Relaxed crystal structures

Nd2C2S (C2/c), relaxed in HSE06:
{"group": "C2/c", "cell": {"a": 14.306, "b": 4.009, "c": 6.946, "beta": 104.67}, "sites": [["Nd", "8f", 0.1327, 0.218, 0.1548], ["C", "8f", 0.2195, 0.3366, 0.535], ["S", "4e", 0, 0.7209, 0.25]]}

La2C2Se (C2/c), relaxed in HSE06:
{"group": "C2/c", "cell": {"a": 14.42, "b": 4.264, "c": 7.226, "beta": 102.22}, "sites": [["La", "8f", 0.1408, 0.1989, 0.1412], ["C", "8f", 0.2288, 0.3681, 0.5297], ["Se", "4e", 0, 0.7099, 0.25]]}

Nd6C3F2 (C2/m), relaxed in HSE06:
{"group": "C2/m", "cell": {"a": 6.445, "b": 11.179, "c": 6.61, "beta": 108.94}, "sites": [["Nd", "4i", 0.2571, 0, 0.7771], ["Nd", "8j", 0.2401, 0.1676, 0.2241], ["C", "2a", 0, 0, 0], ["C", "4g", 0, 0.3332, 0], ["F", "4h", 0, 0.1678, 0.5]]}
